Relaxed structures from a DFT study of W on Al's site in Al7BN8 (Cm)

They can include metastable forms and reference structures, such as a clean host or a free molecule. Learned potentials proposed many of the starting structures, and made any amorphous part.

A periodic cell (Al104B15N120W, charge +3), relaxed in r2SCAN:
240
Lattice="9.7746 -9.1373 5.2844 -9.7746 -9.1373 -5.2844 4.8652 -9.1373 -10.5552" pbc="T T T"
N -1.694 -16.566 -13.161
Al 0.069 -22.864 -13.142
Al 0.075 -19.792 -13.111
Al -4.813 -16.757 -13.058
Al 0.092 -13.646 -13.113
N -1.887 -19.695 -13.019
N 0.807 -21.326 -12.29
N 0.64 -18.261 -12.28
N -4.208 -15.228 -12.275
N 0.848 -15.171 -12.271
Al -2.38 -15.069 -12.211
B -2.571 -18.682 -12.05
N 2.973 -21.332 -10.681
N -1.942 -18.353 -10.692
N 2.978 -15.219 -10.674
N -1.912 -12.165 -10.666
Al -0.012 -18.294 -10.562
Al -0.012 -12.164 -10.551
N 3.176 -24.38 -10.546
Al 0.122 -21.34 -10.531
N 3.124 -18.281 -10.537
Al -4.896 -15.222 -10.547
N -1.75 -15.228 -10.518
Al 0.13 -15.216 -10.521
N 3.139 -12.164 -10.529
N 0.588 -16.789 -9.657
Al 2.483 -16.787 -9.657
Al -2.412 -16.727 -9.652
Al 2.488 -13.66 -9.65
N 5.582 -25.891 -9.617
Al 2.493 -22.885 -9.649
N 5.52 -22.814 -9.637
N 0.599 -19.784 -9.646
Al 2.485 -19.772 -9.648
N 5.497 -19.824 -9.641
N -4.284 -16.735 -9.65
N 5.491 -16.725 -9.641
N -4.273 -13.728 -9.642
Al -2.392 -13.722 -9.626
N 0.607 -13.666 -9.639
N 5.496 -13.724 -9.638
N 0.604 -10.668 -9.637
Al 2.472 -10.686 -9.646
N 5.506 -10.616 -9.628
Al 4.945 -22.847 -7.853
Al 0.073 -19.818 -7.862
Al 4.953 -19.782 -7.863
Al 9.841 -19.786 -7.851
Al 4.947 -16.769 -7.869
Al 0.061 -16.749 -7.873
Al 9.836 -16.736 -7.858
Al -4.816 -13.689 -7.863
Al 0.066 -13.714 -7.865
Al 4.942 -13.714 -7.866
Al -4.81 -10.674 -7.88
Al 4.911 -10.721 -7.863
Al 0.062 -10.641 -7.865
N 3.043 -22.978 -7.804
N 7.923 -19.896 -7.8
N 3.034 -19.677 -7.811
N 3.029 -16.885 -7.819
N -1.855 -16.639 -7.819
N 7.92 -16.622 -7.802
N 7.928 -13.852 -7.808
N -1.851 -13.827 -7.797
N 3.029 -13.576 -7.81
N -6.726 -10.762 -7.811
N 3.023 -10.787 -7.808
N -1.857 -10.521 -7.802
N 3.072 -7.514 -7.81
N 7.943 -22.616 -7.746
N 0.662 -21.328 -7.001
Al 2.501 -21.321 -6.987
N 5.706 -21.315 -7.018
B 7.349 -21.272 -6.979
N 10.442 -21.281 -6.973
N 0.819 -18.281 -7.033
B 2.449 -18.284 -7.026
N 5.54 -18.273 -7.001
Al 7.378 -18.261 -6.983
N 10.6 -18.26 -7.008
B 7.335 -15.253 -7.007
N -4.068 -15.228 -7.029
B -2.442 -15.227 -7.01
N 0.651 -15.234 -7.017
Al 2.489 -15.235 -7.021
N 5.704 -15.237 -7.027
N 10.43 -15.231 -6.985
Al 7.37 -12.277 -6.954
B -7.32 -12.184 -7.009
N -4.231 -12.174 -6.999
Al -2.39 -12.177 -6.989
N 0.813 -12.178 -7.026
B 2.438 -12.186 -7.014
N 5.536 -12.205 -6.994
N 5.723 -9.21 -6.977
N -4.078 -9.126 -7.05
B -2.424 -9.135 -7.03
N 0.649 -9.133 -6.996
Al 2.484 -9.148 -6.983
N 2.985 -18.286 -5.425
N 12.762 -18.26 -5.385
N -1.913 -15.232 -5.415
N 7.86 -15.238 -5.401
N -6.782 -12.17 -5.397
N 2.974 -12.173 -5.42
N -1.932 -9.144 -5.403
N 2.982 -6.093 -5.404
N 3.14 -21.322 -5.261
Al 5.017 -21.316 -5.261
Al 0.121 -18.282 -5.282
Al 4.883 -18.278 -5.291
N 8.018 -18.267 -5.258
Al 9.891 -18.265 -5.257
Al -0.021 -15.234 -5.309
N 3.131 -15.229 -5.296
Al 5.011 -15.233 -5.279
Al 9.757 -15.234 -5.277
Al -4.882 -12.193 -5.285
N -1.762 -12.185 -5.261
Al 0.111 -12.177 -5.278
Al 4.869 -12.196 -5.277
Al -4.61 -9.151 -5.278
N -6.574 -9.131 -5.267
Al -0.015 -9.141 -5.283
N 3.118 -9.142 -5.258
Al 0.135 -6.084 -5.262
N 8.015 -12.212 -5.242
Al 4.974 -9.157 -5.204
Al 2.485 -16.737 -4.467
Al 2.474 -13.725 -4.459
N 0.621 -19.816 -4.364
Al 2.5 -19.83 -4.388
N 5.497 -19.767 -4.364
Al 7.377 -19.752 -4.365
Al -2.399 -16.783 -4.387
N 5.489 -16.774 -4.367
Al 7.374 -16.785 -4.372
N 0.614 -16.73 -4.387
N 10.39 -16.722 -4.352
Al 12.259 -16.718 -4.36
N -4.272 -13.682 -4.366
Al -2.397 -13.683 -4.384
N 0.602 -13.732 -4.391
N 5.49 -13.693 -4.362
Al 7.375 -13.703 -4.356
N 10.392 -13.747 -4.355
Al -2.383 -10.71 -4.355
N 0.597 -10.639 -4.364
Al 2.476 -10.633 -4.369
N -4.243 -7.589 -4.37
Al -2.333 -7.579 -4.37
N 0.593 -7.64 -4.362
Al 2.479 -7.647 -4.367
N 0.614 -4.538 -4.361
Al 2.496 -4.53 -4.368
Al 7.366 -10.76 -4.307
Al -7.273 -10.68 -4.341
N -4.288 -10.692 -4.343
N 5.49 -10.708 -4.346
W -7.147 -7.572 -4.323
Al 0.048 -16.784 -2.628
Al 9.841 -16.761 -2.578
Al 4.972 -16.72 -2.602
N 3.015 -16.578 -2.578
N 3.006 -13.88 -2.585
Al 0.043 -13.662 -2.628
Al 4.962 -13.723 -2.593
Al 9.851 -13.701 -2.577
Al 0.076 -10.667 -2.582
Al 4.944 -10.656 -2.568
Al -4.636 -7.557 -2.562
Al 0.078 -7.6 -2.575
Al 4.954 -7.627 -2.577
Al 0.094 -4.574 -2.578
N -1.84 -16.874 -2.537
N 7.919 -16.875 -2.521
N -1.851 -13.585 -2.532
N 7.927 -13.589 -2.518
N -1.846 -10.792 -2.518
N 7.927 -10.801 -2.502
N 3.032 -10.555 -2.531
N 3.037 -7.742 -2.53
N -1.852 -7.484 -2.519
N -1.818 -4.674 -2.508
N 3.039 -4.426 -2.517
B 2.351 -15.218 -2.179
Al 2.503 -18.265 -1.773
N 0.856 -15.229 -1.818
N 0.68 -18.255 -1.711
Al -2.377 -15.234 -1.714
N 5.535 -15.223 -1.705
Al 7.395 -15.226 -1.705
N 10.608 -15.235 -1.734
B 12.231 -15.216 -1.704
B -2.426 -12.189 -1.717
N 0.656 -12.194 -1.725
Al 2.488 -12.192 -1.712
N 5.699 -12.196 -1.737
B 7.347 -12.191 -1.709
Al -2.367 -9.144 -1.701
N 0.824 -9.139 -1.74
B 2.452 -9.133 -1.719
N 5.542 -9.143 -1.721
Al 7.383 -9.141 -1.704
N 0.666 -6.088 -1.718
Al 2.505 -6.091 -1.708
B -2.396 -6.048 -1.697
Al -2.361 -3.02 -1.699
N 0.838 -3.03 -1.735
N 7.876 -12.175 -0.12
N 2.988 -9.129 -0.134
Al 0.163 -15.165 -0.038
Al 5.023 -15.177 0.041
N 8.022 -15.216 0.024
Al 0.004 -12.17 -0.005
N 3.158 -12.172 0.005
Al 5.041 -12.162 0.025
Al 9.777 -12.178 -0.002
Al 0.138 -9.135 0.02
Al 4.887 -9.13 -0.002
N 8.025 -9.134 0.017
Al 0.012 -6.09 0
N 3.145 -6.089 0.014
Al 5.019 -6.093 0.016
Al 0.142 -3.049 0.017
Al -0.014 -0.036 -0.024
N 3.105 -15.156 0.144
Al 7.429 -13.713 0.932
Al 2.513 -10.664 0.904
N 5.511 -10.621 0.925
Al 7.391 -10.618 0.913
Al 2.505 -7.578 0.906
N 5.502 -7.636 0.919
Al 2.508 -4.613 0.91
N 5.546 -13.688 0.954
Al 2.519 -13.551 1.015
Al 9.859 -10.648 2.692
N 7.95 -10.515 2.76
B 7.351 -9.128 3.545

A periodic cell (Al104B15N120W, charge +1, atomic moments summing to 1.7 μB), relaxed in r2SCAN:
240
Lattice="9.7746 -9.1373 5.2844 -9.7746 -9.1373 -5.2844 4.8652 -9.1373 -10.5552" pbc="T T T"
Al 0.061 -22.858 -13.134
Al 0.065 -19.795 -13.127
N -1.857 -19.672 -13.075
Al 0.099 -16.754 -13.079
Al -4.821 -16.741 -13.119
Al 0.062 -13.684 -13.132
N -1.832 -16.893 -12.934
N 0.81 -21.325 -12.288
N 0.653 -18.286 -12.261
N -4.233 -15.224 -12.271
N 0.811 -15.212 -12.28
B -2.455 -18.304 -12.21
Al -2.4 -15.185 -12.214
N 2.969 -21.322 -10.674
N -1.918 -18.291 -10.651
N 2.967 -15.225 -10.676
N -1.915 -12.18 -10.678
Al -4.903 -15.226 -10.551
Al 4.866 -15.227 -10.551
Al -0.015 -12.176 -10.553
N 3.138 -24.369 -10.531
Al 0.121 -21.324 -10.529
Al -0.014 -18.283 -10.541
N 3.127 -18.273 -10.528
N -1.756 -15.22 -10.508
Al 0.121 -15.22 -10.517
N 3.125 -12.176 -10.531
N 5.531 -25.899 -9.632
Al 2.486 -22.877 -9.643
N 5.492 -22.811 -9.631
N 0.606 -19.777 -9.63
Al 2.486 -19.766 -9.64
N 5.488 -19.82 -9.634
N 0.602 -16.777 -9.636
Al 2.485 -16.783 -9.641
N -4.28 -16.724 -9.638
Al -2.4 -16.719 -9.631
N 5.486 -16.722 -9.633
N -4.28 -13.729 -9.637
Al -2.4 -13.728 -9.628
N 0.606 -13.671 -9.631
Al 2.487 -13.667 -9.64
N 5.487 -13.728 -9.634
N 0.605 -10.679 -9.635
Al 2.483 -10.687 -9.642
N 5.492 -10.63 -9.632
Al 4.945 -22.851 -7.852
Al 0.067 -19.81 -7.853
Al 4.949 -19.782 -7.856
Al 4.949 -16.762 -7.856
Al 0.067 -16.739 -7.854
Al 9.834 -16.739 -7.851
Al -4.819 -13.695 -7.859
Al 0.068 -13.713 -7.853
Al 4.949 -13.693 -7.855
Al -4.814 -10.679 -7.877
Al 0.068 -10.646 -7.858
N 3.032 -22.971 -7.799
N 7.919 -22.713 -7.793
N 7.915 -19.919 -7.795
Al 9.834 -19.801 -7.849
N 3.033 -19.673 -7.798
N 3.032 -16.876 -7.799
N -1.851 -16.625 -7.794
N 7.916 -16.624 -7.797
N -1.849 -13.825 -7.793
N 7.917 -13.832 -7.797
N 3.033 -13.576 -7.798
N -6.731 -10.796 -7.821
N 3.032 -10.779 -7.799
Al 4.944 -10.672 -7.849
N -1.85 -10.53 -7.801
N 3.041 -7.491 -7.801
N 0.655 -21.321 -6.991
Al 2.494 -21.321 -6.983
N 5.701 -21.319 -7.013
B 7.328 -21.303 -6.986
N 10.42 -21.313 -6.984
N 0.818 -18.274 -7.015
B 2.448 -18.274 -7
N 5.539 -18.272 -6.994
Al 7.378 -18.269 -6.979
N 10.589 -18.27 -7.005
N -4.067 -15.227 -7.017
B -2.435 -15.228 -6.995
N 0.655 -15.227 -6.994
Al 2.495 -15.227 -6.985
N 5.702 -15.227 -7.016
B 7.331 -15.23 -6.995
N 10.424 -15.23 -6.984
B -7.32 -12.195 -7.011
N -4.229 -12.18 -6.997
Al -2.387 -12.18 -6.98
N 0.818 -12.178 -7.016
B 2.448 -12.179 -6.998
N 5.539 -12.181 -6.992
Al 7.379 -12.194 -6.97
N -4.058 -9.136 -7.045
B -2.43 -9.135 -7.02
N 0.646 -9.134 -6.987
Al 2.489 -9.136 -6.978
N 5.703 -9.141 -6.997
N 2.978 -18.275 -5.401
N 12.754 -18.266 -5.386
N -1.907 -15.229 -5.399
N 7.86 -15.228 -5.396
N -6.785 -12.198 -5.407
N 2.974 -12.174 -5.404
N -1.942 -9.131 -5.393
N 2.974 -6.092 -5.398
N 3.133 -21.326 -5.259
Al 5.009 -21.321 -5.256
Al 0.127 -18.273 -5.258
Al 4.878 -18.273 -5.28
N 8.017 -18.272 -5.253
Al 9.892 -18.27 -5.251
Al -0.009 -15.227 -5.28
N 3.134 -15.224 -5.26
Al 5.011 -15.225 -5.261
Al 9.758 -15.228 -5.271
Al -4.884 -12.197 -5.28
N -1.748 -12.185 -5.256
Al 0.127 -12.18 -5.26
Al 4.874 -12.18 -5.277
N -6.573 -9.237 -5.32
Al -4.666 -9.182 -5.289
Al -9.77 -9.141 -5.286
Al -0.022 -9.132 -5.274
N 3.126 -9.132 -5.254
Al 0.114 -6.091 -5.255
N 8.018 -12.183 -5.247
Al 5 -9.138 -5.24
N 0.613 -19.821 -4.357
Al 2.493 -19.835 -4.382
N 5.497 -19.771 -4.363
Al 7.378 -19.761 -4.365
Al -2.391 -16.782 -4.366
N 5.496 -16.774 -4.363
Al 7.377 -16.781 -4.367
N 0.615 -16.724 -4.359
Al 2.494 -16.716 -4.381
Al 12.255 -16.717 -4.357
N -4.269 -13.686 -4.358
Al -2.389 -13.677 -4.367
N 0.61 -13.728 -4.363
Al 2.489 -13.729 -4.385
N 5.497 -13.678 -4.361
Al 7.378 -13.676 -4.363
Al -7.282 -10.693 -4.355
Al -2.376 -10.708 -4.353
N 5.491 -10.687 -4.351
N 0.601 -10.629 -4.359
Al 2.486 -10.622 -4.368
W -7.069 -7.636 -4.352
N -4.369 -7.592 -4.358
Al -2.411 -7.575 -4.362
N 0.598 -7.637 -4.357
Al 2.482 -7.644 -4.364
N 0.603 -4.543 -4.357
Al 2.486 -4.537 -4.367
N 10.38 -16.724 -4.35
N 10.381 -13.735 -4.35
N -4.258 -10.704 -4.349
Al 7.371 -10.705 -4.343
Al 0.073 -16.759 -2.586
Al 9.842 -16.761 -2.573
Al 4.96 -16.734 -2.591
Al 0.068 -13.683 -2.589
Al 4.96 -13.708 -2.588
Al 9.843 -13.693 -2.573
Al 0.079 -10.669 -2.576
Al 4.952 -10.644 -2.574
Al 0.064 -7.601 -2.579
Al 4.955 -7.623 -2.574
Al 0.073 -4.579 -2.577
N -1.838 -16.875 -2.521
N 7.925 -16.876 -2.519
N 3.041 -16.622 -2.526
N 3.038 -13.818 -2.546
N -1.843 -13.579 -2.521
N 7.926 -13.579 -2.517
N -1.837 -10.787 -2.515
N 7.923 -10.788 -2.507
N 3.035 -10.528 -2.524
N 3.036 -7.737 -2.524
N -1.868 -7.488 -2.525
N -1.844 -4.689 -2.517
N 3.036 -4.444 -2.522
Al 2.497 -18.292 -1.768
N 0.827 -15.218 -1.751
B 2.443 -15.183 -1.777
N 0.668 -18.27 -1.713
Al -2.377 -15.228 -1.703
N 5.55 -15.225 -1.725
Al 7.392 -15.224 -1.708
N 10.589 -15.229 -1.726
B 12.221 -15.225 -1.708
B -2.425 -12.187 -1.715
N 0.665 -12.182 -1.714
Al 2.504 -12.172 -1.708
N 5.707 -12.181 -1.733
B 7.34 -12.179 -1.712
Al -2.372 -9.147 -1.695
N 0.82 -9.132 -1.736
B 2.454 -9.13 -1.721
N 5.544 -9.135 -1.712
Al 7.385 -9.136 -1.693
B -2.425 -6.076 -1.709
N 0.655 -6.092 -1.715
Al 2.498 -6.094 -1.703
Al -2.38 -3.038 -1.701
N 0.827 -3.043 -1.735
N 2.998 -15.119 -0.204
N 7.867 -12.179 -0.113
N 2.984 -9.129 -0.123
Al 0.143 -15.207 0.008
Al 4.91 -15.178 -0.016
N 7.999 -15.229 0.031
Al 0 -12.175 0
N 3.148 -12.159 0.018
Al 5.025 -12.166 0.024
Al 9.766 -12.18 0.007
Al 0.138 -9.133 0.025
Al 4.885 -9.131 0.004
N 8.026 -9.134 0.03
N 3.141 -6.094 0.02
Al 5.019 -6.094 0.025
Al 0.132 -3.047 0.021
N 5.509 -13.716 0.931
Al 7.391 -13.724 0.923
Al 2.498 -13.616 0.926
Al 2.503 -10.674 0.913
N 5.506 -10.625 0.929
Al 7.386 -10.621 0.92
Al 2.502 -7.58 0.914
N 5.504 -7.638 0.927
Al 2.502 -4.614 0.916
Al 9.848 -10.649 2.703
N 7.936 -10.53 2.766
B 7.352 -9.131 3.563

A periodic cell (Al104B15N120W, charge -1, atomic moments summing to 1.6 μB), relaxed in r2SCAN:
240
Lattice="9.7746 -9.1373 5.2844 -9.7746 -9.1373 -5.2844 4.8652 -9.1373 -10.5552" pbc="T T T"
Al 0.06 -22.85 -13.137
Al 0.054 -19.784 -13.134
N -1.856 -19.719 -13.081
Al -4.795 -16.726 -13.137
Al 0.045 -16.727 -13.086
Al 0.008 -13.695 -13.141
N -1.834 -17.012 -12.814
Al -2.367 -15.186 -12.371
N 0.81 -21.318 -12.291
N 0.652 -18.276 -12.269
N -4.228 -15.213 -12.271
N 0.822 -15.204 -12.278
B -2.454 -18.301 -12.195
N 2.974 -21.315 -10.681
N 2.971 -15.22 -10.676
N -1.927 -18.321 -10.61
Al -0.027 -18.279 -10.555
Al -4.887 -15.22 -10.566
N -1.771 -15.204 -10.567
Al -0.023 -12.167 -10.559
N -1.92 -12.14 -10.64
N 3.141 -24.36 -10.54
Al 0.119 -21.32 -10.533
N 3.125 -18.266 -10.537
Al 0.098 -15.213 -10.537
N 3.124 -12.175 -10.539
Al 2.488 -19.761 -9.65
Al 2.475 -16.776 -9.655
Al -2.4 -16.705 -9.673
Al -2.403 -13.722 -9.665
Al 2.479 -13.663 -9.651
Al 2.491 -10.679 -9.651
N 5.501 -25.903 -9.637
Al 2.501 -22.873 -9.645
N 5.49 -22.808 -9.629
N 0.607 -19.772 -9.635
N 5.482 -19.812 -9.632
N 0.593 -16.77 -9.646
N -4.283 -16.721 -9.641
N 5.486 -16.718 -9.636
N -4.286 -13.718 -9.64
N 0.601 -13.667 -9.639
N 5.486 -13.725 -9.637
N 0.611 -10.671 -9.639
N 5.487 -10.632 -9.634
Al 4.964 -22.841 -7.852
Al 0.065 -19.809 -7.86
Al 4.946 -19.77 -7.853
Al 9.826 -19.799 -7.851
Al 4.942 -16.752 -7.861
Al 0.056 -16.733 -7.868
Al 9.834 -16.734 -7.852
Al -4.82 -13.687 -7.865
Al 0.058 -13.706 -7.866
Al 4.945 -13.688 -7.86
Al -4.828 -10.663 -7.866
Al 4.95 -10.667 -7.852
Al 0.068 -10.635 -7.863
N 3.035 -22.963 -7.797
N 7.915 -19.861 -7.79
N 3.027 -19.663 -7.805
N 3.025 -16.869 -7.813
N -1.86 -16.615 -7.811
N 7.916 -16.608 -7.796
N -1.859 -13.822 -7.807
N 7.915 -13.839 -7.797
N 3.028 -13.573 -7.81
N -6.743 -10.792 -7.822
N 3.03 -10.778 -7.805
N -1.85 -10.517 -7.795
N 3.042 -7.483 -7.796
N 7.893 -22.55 -7.709
N 0.656 -21.317 -6.993
Al 2.498 -21.316 -6.986
N 5.682 -21.286 -7.001
B 7.338 -21.278 -6.978
N 10.415 -21.313 -6.991
N 0.808 -18.268 -7.024
B 2.443 -18.273 -7.009
N 5.531 -18.254 -6.991
N 10.588 -18.265 -7.008
Al 7.374 -18.246 -6.974
N -4.072 -15.222 -7.022
B -2.44 -15.222 -7.009
N 0.646 -15.221 -7.006
Al 2.486 -15.222 -7.001
N 5.698 -15.221 -7.018
B 7.336 -15.223 -7.003
N 10.426 -15.223 -6.989
B -7.321 -12.181 -7.011
N -4.235 -12.173 -7
Al -2.393 -12.172 -6.991
N 0.811 -12.172 -7.023
B 2.445 -12.168 -7.007
N 5.534 -12.184 -6.991
Al 7.378 -12.199 -6.974
N 5.687 -9.15 -6.989
N -4.057 -9.13 -7.036
B -2.435 -9.128 -7.01
N 0.654 -9.129 -6.989
Al 2.499 -9.129 -6.98
N 2.97 -18.272 -5.419
N 12.757 -18.265 -5.397
N -1.915 -15.223 -5.406
N 7.866 -15.223 -5.396
N -6.792 -12.191 -5.41
N 2.969 -12.169 -5.419
N -1.924 -9.124 -5.393
N 2.98 -6.086 -5.398
N 3.125 -21.316 -5.257
Al 5.004 -21.305 -5.254
Al 0.118 -18.27 -5.266
Al 4.871 -18.26 -5.278
Al 9.894 -18.262 -5.251
Al -0.017 -15.222 -5.29
N 3.127 -15.222 -5.279
Al 5.005 -15.221 -5.262
Al 9.767 -15.223 -5.272
Al -4.895 -12.182 -5.282
N -1.757 -12.175 -5.265
Al 0.118 -12.171 -5.268
Al 4.87 -12.183 -5.277
N -6.594 -9.203 -5.318
Al -4.729 -9.169 -5.286
Al -0.017 -9.125 -5.275
Al 0.113 -6.088 -5.254
N 8.016 -18.255 -5.247
N 8.014 -12.191 -5.244
N 3.123 -9.134 -5.248
Al 5 -9.138 -5.242
N 0.607 -19.815 -4.364
Al 2.487 -19.824 -4.377
N 5.485 -19.753 -4.354
Al 7.369 -19.74 -4.352
Al -2.395 -16.78 -4.373
N 5.498 -16.764 -4.361
Al 7.376 -16.769 -4.36
N 0.604 -16.72 -4.375
Al 2.486 -16.718 -4.394
N 10.391 -16.718 -4.351
Al 12.277 -16.71 -4.36
N -4.276 -13.679 -4.364
Al -2.395 -13.667 -4.374
N 0.599 -13.722 -4.378
Al 2.48 -13.722 -4.406
N 5.497 -13.679 -4.359
Al 7.376 -13.679 -4.358
N 10.388 -13.729 -4.351
N -4.262 -10.696 -4.356
Al -2.387 -10.691 -4.362
Al -7.279 -10.643 -4.367
N 0.603 -10.627 -4.359
Al 2.486 -10.625 -4.361
N -4.353 -7.607 -4.36
Al -2.433 -7.575 -4.362
N 0.609 -7.632 -4.356
Al 2.491 -7.638 -4.366
N 0.608 -4.54 -4.359
Al 2.493 -4.534 -4.37
N 5.478 -10.693 -4.344
Al 7.362 -10.717 -4.332
W -7.017 -7.49 -4.24
Al 0.072 -16.754 -2.592
Al 9.847 -16.754 -2.574
Al 4.948 -16.729 -2.583
N 3.038 -16.646 -2.577
N 3.031 -13.793 -2.598
Al 0.065 -13.681 -2.595
Al 4.948 -13.715 -2.582
Al 9.845 -13.692 -2.574
Al 0.076 -10.669 -2.576
Al 4.944 -10.65 -2.567
Al 0.063 -7.598 -2.582
Al 4.957 -7.62 -2.581
Al 0.073 -4.575 -2.579
N -1.845 -16.873 -2.532
N 7.93 -16.866 -2.516
N -1.849 -13.571 -2.531
N 7.926 -13.581 -2.513
N -1.839 -10.781 -2.523
N 7.92 -10.793 -2.501
N 3.029 -10.533 -2.511
N 3.039 -7.735 -2.522
N -1.858 -7.484 -2.529
N -1.838 -4.685 -2.52
N 3.036 -4.443 -2.524
N 0.804 -15.214 -1.776
B 2.443 -15.172 -1.795
N 0.66 -18.267 -1.727
Al 2.496 -18.271 -1.735
Al -2.37 -15.223 -1.707
N 5.543 -15.224 -1.708
Al 7.379 -15.223 -1.695
N 10.59 -15.223 -1.725
B 12.231 -15.222 -1.711
B -2.426 -12.18 -1.719
N 0.66 -12.18 -1.718
Al 2.502 -12.196 -1.684
N 5.702 -12.182 -1.727
B 7.337 -12.179 -1.704
Al -2.381 -9.136 -1.705
N 0.819 -9.13 -1.738
B 2.453 -9.138 -1.716
N 5.54 -9.133 -1.714
Al 7.381 -9.131 -1.707
B -2.432 -6.071 -1.714
N 0.658 -6.089 -1.717
Al 2.5 -6.091 -1.705
Al -2.389 -3.039 -1.708
N 0.823 -3.04 -1.74
N 2.991 -15.087 -0.36
N 7.87 -12.179 -0.113
N 2.979 -9.136 -0.12
Al 0.027 -18.261 0
Al 0.17 -15.216 0.016
Al 4.849 -15.179 0.019
N 8.004 -15.228 0.038
Al 0.017 -12.183 0.007
N 3.129 -12.2 0.05
Al 4.998 -12.175 0.032
Al 9.766 -12.179 0.005
Al 0.137 -9.132 0.022
Al 4.877 -9.134 0.003
N 8.017 -9.132 0.02
Al 0.002 -6.085 0.001
N 3.137 -6.091 0.021
Al 5.014 -6.089 0.02
Al 0.134 -3.039 0.018
N 5.511 -13.704 0.932
Al 7.378 -13.726 0.925
Al 2.5 -10.701 0.927
N 5.501 -10.625 0.923
Al 7.38 -10.624 0.914
Al 2.501 -7.582 0.914
N 5.498 -7.635 0.921
Al 2.501 -4.601 0.913
Al 2.532 -13.762 0.986
Al 9.845 -10.642 2.701
N 7.931 -10.53 2.757
B 7.352 -9.128 3.561
